Relaxed structures: Fm-3m ThN(100) on P4/mbm Hf3Ge2(100)

2 cells of ThN(100) on 1 of Hf3Ge2(100), with [011] along [001]; the film is strained by +1.0% and −2.9% in the plane and +0.9% along its normal. The learned potential PET-MAD placed the film on the substrate, for up to three pairs of terminations. DFT then relaxed up to 6 Å on each side of the interface, with the rest of the substrate held and the rest of the film rigid, and the same atoms of each slab alone.

The interface (8 Ge, 12 Hf, 10 N and 10 Th atoms), relaxed in r2SCAN+rVV10:
40
Lattice="3.6841 0 0 0 7.0883 0 0 0 40.32" pbc="T T F"
Ge 0 2.689 7.402
Hf 1.841 4.573 7.838
Hf 1.84 1.265 8.804
Ge 0 6.18 8.992
Hf 0.001 3.55 10.056
Ge 0 0.92 10.922
Hf 1.842 5.891 11.179
Hf 1.842 2.339 12.349
Ge 0 4.47 12.628
Hf 0 0 13.553
Ge 0 2.619 14.479
Hf 1.842 4.749 14.758
Hf 1.842 1.196 15.89
Ge 0 6.146 16.193
Hf 0 3.544 17.135
Ge 0 0.919 18.012
Hf 1.842 5.857 18.323
Hf 1.842 2.377 19.375
Ge 0 4.437 19.893
Hf 0.001 7.085 20.613
Th 1.843 5.112 22.688
N 0.001 6.972 22.736
Th 1.843 1.718 22.863
N 0.001 3.45 23.133
N 1.843 5.209 25.302
N 1.843 1.652 25.366
Th 0.001 6.963 25.377
Th 0.001 3.448 25.48
Th 1.844 1.661 27.994
N 0.002 3.433 27.994
Th 1.844 5.205 27.994
N 0.002 6.977 27.994
Th 0.004 3.431 30.512
Th 0.004 6.975 30.512
N 1.848 1.662 30.654
N 1.848 5.207 30.654
Th 1.846 1.659 33.05
N 0.009 3.436 32.971
Th 1.846 5.203 33.05
N 0.009 6.98 32.971

The strained slab of Fm-3m ThN(100) alone (10 N and 10 Th atoms), relaxed in r2SCAN+rVV10:
20
Lattice="3.6841 0 0 0 7.0883 0 0 0 24" pbc="T T F"
Th 1.846 1.624 6.899
N 0.003 3.395 6.892
Th 1.846 5.168 6.899
N 0.003 6.939 6.892
N 1.845 1.624 9.329
N 1.845 5.168 9.329
Th 0.003 3.396 9.467
Th 0.003 6.94 9.467
Th 1.846 1.623 12
N 0.003 3.396 12
Th 1.846 5.168 12
N 0.003 6.94 12
Th 0.006 3.393 14.519
Th 0.006 6.937 14.519
N 1.85 1.625 14.66
N 1.85 5.169 14.66
N 0.011 3.398 16.977
N 0.011 6.942 16.977
Th 1.848 1.621 17.056
Th 1.848 5.165 17.056

The interface (8 Ge, 12 Hf, 10 N and 10 Th atoms), relaxed in r2SCAN+rVV10:
40
Lattice="3.6841 0 0 0 7.0883 0 0 0 40.32" pbc="T T F"
Hf 3.682 0.029 7.329
Ge 3.682 2.677 8.089
Hf 1.84 4.726 8.433
Hf 1.84 1.21 9.539
Ge 0 6.151 9.85
Hf 3.683 3.542 10.769
Ge 0.001 0.924 11.692
Hf 1.841 5.89 11.98
Hf 1.842 2.339 13.105
Ge 0 4.47 13.384
Hf 0 0 14.309
Ge 0 2.619 15.235
Hf 1.842 4.76 15.512
Hf 1.842 1.222 16.747
Ge 0 6.202 16.933
Hf 0 3.564 17.793
Ge 3.684 0.996 19.031
Hf 1.842 5.934 19.029
Ge 3.684 4.515 20.284
Hf 1.842 2.502 20.359
N 1.842 2.092 22.5
Th 3.683 0.244 22.602
Th 0.002 3.897 23.049
N 1.842 5.783 23.123
N 3.683 0.367 25.236
Th 1.842 2.109 25.413
N 3.683 3.914 25.518
Th 1.842 5.715 25.492
Th 0 0.375 28.013
N 1.842 2.147 28.013
Th 0 3.92 28.013
N 1.842 5.692 28.013
Th 1.844 2.145 30.531
Th 1.844 5.689 30.531
N 0.004 0.377 30.673
N 0.004 3.921 30.673
N 1.849 2.15 32.99
N 1.849 5.694 32.99
Th 0.002 0.373 33.069
Th 0.002 3.917 33.069

The slab of P4/mbm Hf3Ge2(100) alone (8 Ge and 12 Hf atoms), relaxed in r2SCAN+rVV10:
20
Lattice="3.6841 0 0 0 7.0883 0 0 0 26.88" pbc="T T F"
Hf 3.682 0.029 6.877
Ge 3.682 2.677 7.637
Hf 1.84 4.726 7.98
Hf 1.84 1.21 9.086
Ge 0 6.151 9.398
Hf 3.683 3.542 10.316
Ge 0.001 0.924 11.239
Hf 1.841 5.89 11.527
Hf 1.842 2.339 12.652
Ge 0 4.47 12.932
Hf 0 0 13.857
Ge 0 2.619 14.782
Hf 1.842 4.77 15.062
Hf 1.842 1.206 16.256
Ge 0 6.185 16.493
Hf 0 3.551 17.365
Ge 0 0.946 18.47
Hf 1.842 5.863 18.643
Hf 1.842 2.598 19.592
Ge 0 4.466 20.041
